Relaxed structures: FrLiHgTeSe

In FrLiHgTeSe, every Hg atom was replaced by Mg, Zn or Cd. Each began in the structure of FrLiHgTeSe, and the atoms and the lattice relaxed within its symmetry.

FrLiHgTeSe (C2221), relaxed in r2SCAN+SOC:
{"group": "C222_1", "cell": {"a": 6.472, "b": 15.549, "c": 6.437}, "sites": [["Fr", "4b", 0, 0.2506, 0.75], ["Hg", "4a", 0.2454, 0, 0], ["Li", "4a", 0.2282, 0, 0.5], ["Se", "4b", 0, 0.0975, 0.25], ["Te", "4b", 0, 0.3923, 0.25]]}

FrLiMgTeSe (C2221), relaxed in PBEsol:
{"group": "C222_1", "cell": {"a": 6.369, "b": 15.198, "c": 6.343}, "sites": [["Fr", "4b", 0, 0.2507, 0.75], ["Li", "4a", 0.2399, 0, 0.5], ["Mg", "4a", 0.2355, 0, 0], ["Se", "4b", 0, 0.0914, 0.25], ["Te", "4b", 0, 0.3949, 0.25]]}

FrLiMgTeSe (C2221), relaxed in r2SCAN+SOC:
{"group": "C222_1", "cell": {"a": 6.436, "b": 15.533, "c": 6.409}, "sites": [["Fr", "4b", 0, 0.2508, 0.75], ["Li", "4a", 0.2395, 0, 0.5], ["Mg", "4a", 0.235, 0, 0], ["Se", "4b", 0, 0.0879, 0.25], ["Te", "4b", 0, 0.3978, 0.25]]}

FrLiZnTeSe (C2221), relaxed in PBEsol:
{"group": "C222_1", "cell": {"a": 6.128, "b": 15.222, "c": 6.093}, "sites": [["Fr", "4b", 0, 0.2504, 0.75], ["Li", "4a", 0.2356, 0, 0.5], ["Se", "4b", 0, 0.0918, 0.25], ["Te", "4b", 0, 0.3982, 0.25], ["Zn", "4a", 0.2358, 0, 0]]}

FrLiZnTeSe (C2221), relaxed in r2SCAN+SOC:
{"group": "C222_1", "cell": {"a": 6.212, "b": 15.549, "c": 6.172}, "sites": [["Fr", "4b", 0, 0.2502, 0.75], ["Li", "4a", 0.2356, 0, 0.5], ["Se", "4b", 0, 0.0888, 0.25], ["Te", "4b", 0, 0.4004, 0.25], ["Zn", "4a", 0.2357, 0, 0]]}

FrLiCdTeSe (C2221), relaxed in PBEsol:
{"group": "C222_1", "cell": {"a": 6.378, "b": 15.271, "c": 6.351}, "sites": [["Cd", "4a", 0.2413, 0, 0], ["Fr", "4b", 0, 0.2506, 0.75], ["Li", "4a", 0.2345, 0, 0.5], ["Se", "4b", 0, 0.0978, 0.25], ["Te", "4b", 0, 0.3914, 0.25]]}

FrLiCdTeSe (C2221), relaxed in r2SCAN+SOC:
{"group": "C222_1", "cell": {"a": 6.479, "b": 15.601, "c": 6.448}, "sites": [["Cd", "4a", 0.2417, 0, 0], ["Fr", "4b", 0, 0.2506, 0.75], ["Li", "4a", 0.2337, 0, 0.5], ["Se", "4b", 0, 0.0945, 0.25], ["Te", "4b", 0, 0.3938, 0.25]]}
